Relaxed structures from a DFT study of Na on Al's site in Al2O3 (R-3c)

They can include metastable forms and reference structures, such as a clean host or a free molecule. Learned potentials proposed many of the starting structures, and made any amorphous part.

A periodic cell (Al75NaO114, net moment 2 μB), relaxed in HSEsol:
190
Lattice="4.73 10.9236 -4.3021 7.0951 -9.5581 -4.3021 -11.8251 -1.3654 -4.3021" pbc="T T T"
O -0.726 -1.475 -11.833
O 1.641 0.113 -11.84
O -0.914 1.364 -11.828
Al 0.004 -0.001 -11
Al -0.002 -2.734 -10.52
Al -2.368 1.369 -10.515
Al 2.376 1.368 -10.513
O -1.644 -5.351 -9.688
O -3.819 -4.095 -9.684
O 0.912 -4.089 -9.671
O -1.655 -2.835 -9.682
O 3.086 -2.847 -9.68
O -4.039 -1.273 -9.707
O 0.711 -1.256 -9.68
O 5.452 -1.262 -9.691
O -1.461 -0.006 -9.674
O 3.267 -0.034 -9.72
O -4.012 1.242 -9.676
O 0.721 1.246 -9.684
O 5.443 1.245 -9.702
O -1.639 2.84 -9.678
O 3.085 2.846 -9.7
O -3.789 4.114 -9.676
O 0.911 4.097 -9.691
O -1.633 5.354 -9.678
Al 2.359 -1.375 -8.853
Al 7.092 -1.357 -8.863
Al 0.005 2.733 -8.86
Al -4.728 2.758 -8.861
Al -4.731 -5.464 -8.841
Al -0.001 -5.459 -8.841
Al -2.337 -1.371 -8.812
Al -2.366 6.823 -8.842
Al 4.727 2.731 -8.74
Al -4.731 -8.193 -8.356
Al -2.369 -4.103 -8.364
Al 2.36 -4.101 -8.361
Al -0.004 -0.001 -8.373
Al 4.721 -0.01 -8.395
Al 9.463 -0.006 -8.374
Al -2.364 4.102 -8.368
Al 2.371 4.106 -8.386
Al -4.728 8.192 -8.358
Al -4.693 0.018 -8.287
O 6.374 -0.124 -7.551
O 3.953 1.403 -7.622
O 1.434 2.731 -7.552
O 6.254 2.704 -7.631
O 3.973 4.042 -7.614
O -0.919 -9.561 -7.546
O -3.089 -8.306 -7.537
O -5.458 -6.717 -7.527
O -0.726 -6.714 -7.546
O -3.287 -5.464 -7.539
O 1.445 -5.463 -7.534
O -5.454 -4.213 -7.526
O -0.727 -4.205 -7.537
O 4.001 -4.213 -7.526
O -3.087 -2.614 -7.533
O 1.639 -2.624 -7.526
O 6.354 -2.622 -7.532
O -5.633 -1.381 -7.482
O -0.914 -1.367 -7.522
O 3.806 -1.379 -7.533
O 8.537 -1.367 -7.53
O -3.068 -0.116 -7.519
O 1.625 -0.132 -7.534
O -5.468 1.479 -7.544
O -0.722 1.477 -7.528
O 8.761 1.469 -7.535
O -3.281 2.73 -7.532
O -5.44 4.004 -7.485
O -0.726 3.993 -7.531
O 8.745 3.982 -7.532
O -7.824 5.576 -7.523
O -3.087 5.578 -7.526
O 1.627 5.58 -7.54
O -5.648 6.838 -7.517
O -0.918 6.831 -7.528
O -3.086 8.081 -7.54
Al 2.389 1.338 -6.792
Al 7.105 1.404 -6.786
Al -7.098 -6.828 -6.691
Al -2.36 -6.832 -6.695
Al 2.359 -6.829 -6.692
Al -4.72 -2.748 -6.677
Al 0.003 -2.741 -6.688
Al 4.712 -2.744 -6.693
Al 9.457 -2.728 -6.691
Al -7.095 1.381 -6.688
Al -2.355 1.381 -6.685
Al 4.733 5.388 -6.696
Al -4.728 5.473 -6.683
Al -0.001 5.479 -6.697
Al -2.364 9.564 -6.699
Al 2.352 -9.547 -6.21
Al -4.728 -5.465 -6.215
Al -0.002 -5.476 -6.206
Al 4.724 -5.469 -6.215
Al -7.07 -1.373 -6.186
Al -2.355 -1.369 -6.194
Al 2.367 -1.372 -6.216
Al 7.069 -1.395 -6.249
Al -9.471 2.722 -6.195
Al -4.728 2.75 -6.217
Al -0.006 2.767 -6.245
Al -2.371 6.83 -6.219
Al 2.377 6.823 -6.222
Al 7.072 6.819 -6.208
Na 4.718 2.672 -6.026
O 3.12 -8.076 -5.417
O 0.924 -6.831 -5.395
O 5.651 -6.83 -5.381
O -1.662 -5.553 -5.419
O 3.092 -5.572 -5.382
O 7.813 -5.573 -5.367
O -8.737 -3.983 -5.377
O -4.003 -3.982 -5.382
O 0.72 -3.983 -5.38
O 5.452 -4 -5.376
O -6.172 -2.739 -5.366
O -1.443 -2.728 -5.373
O 3.278 -2.737 -5.374
O -8.728 -1.467 -5.397
O -3.996 -1.476 -5.374
O 0.728 -1.468 -5.374
O 5.45 -1.52 -5.372
O -6.368 0.117 -5.385
O -1.624 0.118 -5.377
O 3.102 0.116 -5.374
O -8.54 1.358 -5.39
O -3.809 1.366 -5.391
O 0.929 1.397 -5.405
O -6.376 2.621 -5.388
O -1.635 2.623 -5.382
O -4.002 4.211 -5.367
O 0.694 4.229 -5.372
O -1.459 5.468 -5.377
O 3.261 5.456 -5.372
O 0.722 6.722 -5.379
O 5.443 6.788 -5.381
O 3.081 8.311 -5.376
O 0.917 9.566 -5.384
O 5.869 1.076 -5.334
O 2.741 2.579 -5.343
O 5.529 4.392 -5.328
Al 4.731 -8.191 -4.546
Al -2.361 -4.102 -4.54
Al 2.359 -4.107 -4.536
Al 4.715 -0.101 -4.497
Al -9.461 -0.001 -4.536
Al -4.724 0.002 -4.537
Al -0.012 -0.03 -4.51
Al -2.369 4.097 -4.539
Al 2.306 4.171 -4.494
Al 4.726 8.21 -4.542
Al 2.364 -6.831 -4.078
Al 4.731 -2.771 -4.06
Al -4.727 -2.731 -4.056
Al -7.093 1.366 -4.059
Al -2.365 1.37 -4.06
Al -0.033 5.473 -4.068
Al 4.762 5.485 -4.081
Al 0 -2.752 -4.049
Al 2.358 1.334 -3.994
O 4.042 1.271 -3.286
O 3.794 4.081 -3.261
O 1.649 -5.341 -3.236
O -0.919 -4.104 -3.222
O 3.811 -4.101 -3.223
O -3.087 -2.84 -3.228
O 1.646 -2.836 -3.232
O -5.451 -1.252 -3.236
O -0.721 -1.259 -3.22
O 4.012 -1.27 -3.215
O -3.276 -0.001 -3.239
O 1.445 -0.012 -3.222
O -0.715 1.25 -3.232
O -5.449 1.254 -3.243
O -3.088 2.844 -3.235
O 1.623 2.836 -3.184
O -0.924 4.097 -3.225
O 1.612 5.357 -3.213
Al -2.372 -1.364 -2.391
Al 2.366 -1.383 -2.373
Al -0.014 2.734 -2.375
Al -0.004 0.001 -1.893
O 0.924 -1.35 -1.07
O -1.639 -0.111 -1.079
O 0.721 1.475 -1.071

A periodic cell (Al75NaO114, charge -1, net moment 1 μB), relaxed in HSEsol:
190
Lattice="4.73 10.9236 -4.3021 7.0951 -9.5581 -4.3021 -11.8251 -1.3654 -4.3021" pbc="T T T"
O -0.723 -1.471 -11.83
O 1.64 0.116 -11.836
O -0.913 1.367 -11.827
Al 0.005 0.004 -10.992
Al 0 -2.729 -10.519
Al -2.365 1.371 -10.514
Al 2.375 1.37 -10.509
O -1.645 -5.346 -9.685
O -3.818 -4.095 -9.684
O 0.913 -4.087 -9.671
O -1.653 -2.832 -9.682
O 3.088 -2.844 -9.679
O -4.034 -1.272 -9.707
O 0.715 -1.253 -9.675
O 5.455 -1.262 -9.691
O -1.458 -0.004 -9.676
O 3.271 -0.034 -9.725
O -4.012 1.244 -9.679
O 5.446 1.245 -9.705
O 0.721 1.25 -9.681
O -1.638 2.842 -9.678
O 3.085 2.848 -9.7
O -3.784 4.118 -9.675
O 0.911 4.097 -9.686
O -1.631 5.356 -9.677
Al 7.093 -1.364 -8.861
Al -4.724 2.763 -8.858
Al -4.728 -5.465 -8.842
Al -0.002 -5.459 -8.844
Al -2.334 -1.367 -8.814
Al 2.363 -1.364 -8.844
Al 0.005 2.734 -8.838
Al -2.367 6.824 -8.842
Al 4.727 2.729 -8.737
Al -4.728 -8.191 -8.36
Al -2.367 -4.102 -8.368
Al 2.363 -4.097 -8.362
Al 0.014 0.007 -8.354
Al 4.718 -0.004 -8.39
Al 9.466 -0.006 -8.375
Al -2.36 4.1 -8.364
Al 2.375 4.097 -8.375
Al -4.727 8.197 -8.363
Al -4.697 0.016 -8.289
O 6.377 -0.127 -7.55
O 3.958 1.408 -7.627
O 6.27 2.701 -7.642
O 3.99 4.059 -7.637
O -0.919 -9.558 -7.546
O -3.089 -8.303 -7.534
O -5.456 -6.716 -7.526
O -0.726 -6.713 -7.545
O -3.287 -5.463 -7.537
O 1.446 -5.461 -7.536
O -5.452 -4.214 -7.527
O -0.725 -4.203 -7.539
O 4.002 -4.212 -7.527
O -3.088 -2.616 -7.533
O 1.639 -2.622 -7.529
O 6.363 -2.629 -7.533
O -5.631 -1.382 -7.483
O -0.913 -1.365 -7.521
O 3.813 -1.383 -7.54
O 8.542 -1.367 -7.53
O -3.073 -0.117 -7.522
O 1.645 -0.114 -7.525
O -5.47 1.479 -7.547
O -0.735 1.474 -7.535
O 8.765 1.469 -7.536
O -3.284 2.729 -7.531
O 1.429 2.732 -7.541
O -5.438 4.008 -7.482
O -0.731 3.983 -7.526
O 8.747 3.984 -7.532
O -7.818 5.584 -7.523
O -3.086 5.578 -7.526
O 1.63 5.577 -7.538
O -5.644 6.845 -7.515
O -0.915 6.824 -7.527
O -3.083 8.08 -7.539
Al 7.11 1.4 -6.786
Al -7.096 -6.826 -6.688
Al -2.36 -6.831 -6.691
Al 2.359 -6.83 -6.695
Al -4.724 -2.747 -6.676
Al 0.004 -2.741 -6.686
Al 4.715 -2.741 -6.695
Al 9.46 -2.736 -6.699
Al -7.109 1.373 -6.703
Al -2.358 1.377 -6.682
Al 2.417 1.401 -6.698
Al 4.734 5.393 -6.695
Al -4.726 5.477 -6.682
Al 0.001 5.456 -6.693
Al -2.365 9.565 -6.698
Al 2.354 -9.548 -6.21
Al -4.726 -5.467 -6.213
Al -0.002 -5.479 -6.206
Al 4.726 -5.468 -6.218
Al -7.08 -1.365 -6.194
Al -2.361 -1.373 -6.194
Al 2.361 -1.357 -6.221
Al 7.071 -1.394 -6.247
Al -9.469 2.728 -6.226
Al 0.016 2.715 -6.207
Al -4.734 2.751 -6.216
Al -2.365 6.828 -6.217
Al 2.379 6.818 -6.218
Al 7.074 6.825 -6.209
Na 4.765 2.694 -6.047
O 3.126 -8.076 -5.421
O 0.93 -6.834 -5.401
O 5.65 -6.825 -5.376
O -1.664 -5.552 -5.423
O 3.095 -5.57 -5.383
O 7.815 -5.569 -5.368
O -8.737 -3.98 -5.378
O -4.005 -3.983 -5.38
O 0.719 -3.992 -5.381
O 5.454 -3.998 -5.376
O -6.175 -2.737 -5.367
O -1.449 -2.734 -5.376
O 3.278 -2.737 -5.379
O -8.729 -1.47 -5.386
O -4.002 -1.48 -5.374
O 0.721 -1.492 -5.376
O 5.451 -1.516 -5.371
O -6.369 0.117 -5.383
O -1.658 0.105 -5.371
O 3.105 0.093 -5.374
O 0.851 1.311 -5.385
O -8.542 1.363 -5.388
O -3.82 1.367 -5.391
O -6.374 2.62 -5.383
O -1.644 2.617 -5.378
O -4.001 4.213 -5.367
O 0.697 4.218 -5.373
O -1.456 5.466 -5.376
O 3.275 5.464 -5.377
O 0.725 6.719 -5.381
O 5.448 6.8 -5.381
O 3.082 8.312 -5.375
O 0.917 9.564 -5.382
O 5.865 1.074 -5.336
O 2.873 2.585 -5.333
O 5.546 4.413 -5.329
Al 2.36 4.089 -4.557
Al 4.736 -8.192 -4.548
Al -2.36 -4.105 -4.538
Al 2.359 -4.103 -4.539
Al 4.696 -0.089 -4.491
Al -9.462 0.003 -4.541
Al -4.729 0.001 -4.538
Al -0.015 -0.021 -4.541
Al -2.364 4.096 -4.541
Al 4.73 8.215 -4.543
Al 2.368 -6.828 -4.081
Al 4.731 -2.766 -4.063
Al -4.729 -2.735 -4.055
Al 0.001 -2.746 -4.053
Al -7.095 1.368 -4.067
Al -2.367 1.366 -4.059
Al 2.325 1.384 -4.082
Al -0.002 5.457 -4.069
Al 4.758 5.484 -4.078
O 4.03 1.248 -3.264
O 1.654 -5.338 -3.238
O -0.918 -4.098 -3.224
O 3.815 -4.1 -3.225
O -3.089 -2.841 -3.227
O 1.648 -2.834 -3.234
O -5.453 -1.256 -3.236
O -0.725 -1.259 -3.226
O 4.014 -1.279 -3.212
O -3.284 -0.004 -3.235
O 1.447 -0.001 -3.224
O -0.736 1.249 -3.214
O -5.451 1.253 -3.242
O -3.091 2.845 -3.235
O 1.615 2.843 -3.182
O -0.924 4.096 -3.224
O 3.809 4.101 -3.234
O 1.633 5.353 -3.227
Al -2.369 -1.365 -2.393
Al 2.361 -1.366 -2.385
Al -0.01 2.731 -2.379
Al 0.001 0.007 -1.914
O 0.922 -1.345 -1.072
O -1.637 -0.114 -1.078
O 0.718 1.477 -1.066

A periodic cell (Al75NaO114, charge -2), relaxed in HSEsol:
190
Lattice="4.73 10.9236 -4.3021 7.0951 -9.5581 -4.3021 -11.8251 -1.3654 -4.3021" pbc="T T T"
O -0.732 -1.479 -11.82
O 1.639 0.113 -11.835
O -0.917 1.369 -11.835
Al 0 0.001 -10.995
Al 0.006 -2.73 -10.514
Al -2.362 1.367 -10.517
Al 2.364 1.365 -10.528
O -1.643 -5.343 -9.674
O -3.815 -4.078 -9.662
O 0.915 -4.102 -9.679
O -1.635 -2.838 -9.677
O 3.082 -2.846 -9.69
O 0.725 -1.255 -9.687
O 5.454 -1.251 -9.688
O -3.992 -1.25 -9.687
O -1.446 -0.002 -9.688
O 3.283 -0.001 -9.696
O -3.995 1.258 -9.68
O 0.722 1.253 -9.696
O 5.454 1.255 -9.687
O 3.088 2.844 -9.696
O -1.641 2.85 -9.69
O -3.813 4.097 -9.681
O 0.915 4.096 -9.687
O -1.645 5.354 -9.679
Al -0.002 -5.468 -8.846
Al -4.737 -5.448 -8.832
Al -2.36 -1.36 -8.837
Al 2.365 -1.361 -8.845
Al 7.087 -1.364 -8.837
Al -4.728 2.726 -8.843
Al 0.004 2.728 -8.845
Al 4.725 2.729 -8.845
Al -2.37 6.832 -8.846
Al -4.726 -8.183 -8.375
Al -2.36 -4.098 -8.364
Al 2.362 -4.096 -8.368
Al -4.741 -0.017 -8.357
Al 0.012 0.008 -8.358
Al 4.716 0.007 -8.358
Al 9.458 0.006 -8.364
Al -2.364 4.098 -8.368
Al 2.365 4.081 -8.358
Al -4.741 8.192 -8.375
O 3.822 -1.4 -7.578
O 1.649 -0.121 -7.554
O -0.759 1.486 -7.578
O 4.01 1.489 -7.554
O 1.435 2.728 -7.554
O 4.031 4.01 -7.578
O -0.918 -9.56 -7.533
O -3.087 -8.304 -7.533
O -5.46 -6.716 -7.517
O -0.722 -6.718 -7.533
O -3.28 -5.455 -7.518
O 1.449 -5.465 -7.532
O -5.455 -4.218 -7.522
O -0.718 -4.211 -7.531
O 3.995 -4.207 -7.529
O -3.066 -2.626 -7.521
O 1.637 -2.629 -7.537
O 6.371 -2.615 -7.528
O -5.57 -1.419 -7.534
O -0.912 -1.363 -7.531
O 8.536 -1.342 -7.521
O -3.086 -0.115 -7.528
O 6.366 -0.108 -7.531
O -5.423 1.49 -7.524
O 8.735 1.484 -7.531
O -3.277 2.739 -7.529
O 6.188 2.732 -7.537
O -5.455 3.987 -7.532
O -0.731 3.992 -7.537
O 8.737 3.987 -7.532
O -7.811 5.578 -7.522
O -3.093 5.573 -7.532
O 1.64 5.567 -7.531
O -5.645 6.822 -7.517
O -0.923 6.823 -7.531
O -3.093 8.08 -7.533
Al -7.098 -6.825 -6.694
Al -2.365 -6.828 -6.693
Al 2.368 -6.826 -6.694
Al -4.707 -2.746 -6.69
Al 0.004 -2.732 -6.686
Al 4.728 -2.726 -6.694
Al 9.461 -2.703 -6.69
Al -7.085 1.359 -6.704
Al -2.361 1.364 -6.694
Al 7.093 1.37 -6.686
Al -4.731 5.458 -6.694
Al -0.003 5.458 -6.686
Al 4.726 5.458 -6.694
Al -2.367 9.558 -6.693
Al 2.364 1.365 -6.58
Al 2.36 -9.553 -6.212
Al -4.733 -5.468 -6.212
Al -0.001 -5.466 -6.215
Al 4.729 -5.456 -6.217
Al -7.06 -1.351 -6.229
Al -2.354 -1.362 -6.204
Al 2.37 -1.362 -6.228
Al 7.086 -1.357 -6.204
Al -4.725 2.728 -6.217
Al 0 2.724 -6.228
Al 4.723 2.734 -6.228
Al -9.491 2.754 -6.229
Al -2.369 6.829 -6.215
Al 2.361 6.815 -6.204
Al 7.089 6.823 -6.217
O 3.156 0.05 -5.495
O 0.83 1.337 -5.495
O 3.107 2.708 -5.495
O 3.094 -8.08 -5.377
O 0.923 -6.831 -5.388
O 5.641 -6.821 -5.377
O -1.644 -5.575 -5.386
O 3.089 -5.574 -5.379
O -8.739 -3.993 -5.377
O -4.006 -3.993 -5.375
O 0.721 -3.997 -5.378
O 5.45 -3.98 -5.375
O -6.171 -2.734 -5.372
O -1.452 -2.746 -5.385
O 3.278 -2.744 -5.387
O -8.735 -1.482 -5.386
O -3.99 -1.485 -5.36
O 0.717 -1.5 -5.39
O 5.453 -1.477 -5.376
O -1.641 0.112 -5.376
O -8.54 1.369 -5.386
O -3.808 1.365 -5.375
O 5.67 1.371 -5.39
O -6.364 2.621 -5.377
O -1.651 2.629 -5.387
O -4.007 4.208 -5.379
O 0.707 4.225 -5.39
O 5.466 4.211 -5.387
O -1.458 5.47 -5.378
O 3.282 5.461 -5.376
O 0.713 6.726 -5.385
O 5.451 6.71 -5.375
O 3.073 8.294 -5.36
O 0.909 9.561 -5.375
O 7.803 -5.547 -5.329
O -6.341 0.112 -5.329
Al -9.461 0 -4.568
Al 4.736 -8.191 -4.544
Al -2.363 -4.104 -4.535
Al 2.36 -4.096 -4.54
Al -4.715 -0.001 -4.529
Al 0.056 0.025 -4.544
Al 4.68 0.037 -4.544
Al 2.358 4.034 -4.544
Al -2.363 4.1 -4.54
Al 4.721 8.179 -4.529
Al 2.365 -6.83 -4.066
Al -4.735 -2.735 -4.062
Al -0.01 -2.714 -4.055
Al 4.726 -2.715 -4.068
Al -7.09 1.356 -4.073
Al -2.35 1.36 -4.068
Al 0.019 5.461 -4.055
Al 4.717 5.45 -4.068
Na 2.365 1.365 -3.91
O 1.645 -5.36 -3.227
O -0.922 -4.098 -3.226
O 3.815 -4.097 -3.229
O -3.107 -2.86 -3.219
O 1.636 -2.877 -3.222
O -5.45 -1.26 -3.216
O -0.809 -1.295 -3.232
O 4.003 -1.263 -3.226
O 1.303 -0.192 -3.18
O -3.291 0.005 -3.22
O 4.243 1.225 -3.18
O -5.452 1.258 -3.215
O -0.731 1.26 -3.226
O -3.091 2.84 -3.229
O 1.547 3.063 -3.18
O -0.945 4.117 -3.222
O 3.822 4.099 -3.226
O 1.648 5.444 -3.232
Al -2.391 -1.379 -2.388
Al 2.354 -1.372 -2.402
Al -0.001 2.742 -2.402
Al -0.005 -0.038 -1.927
O -1.648 -0.117 -1.07
O 0.719 1.478 -1.084
O 0.901 -1.392 -1.027
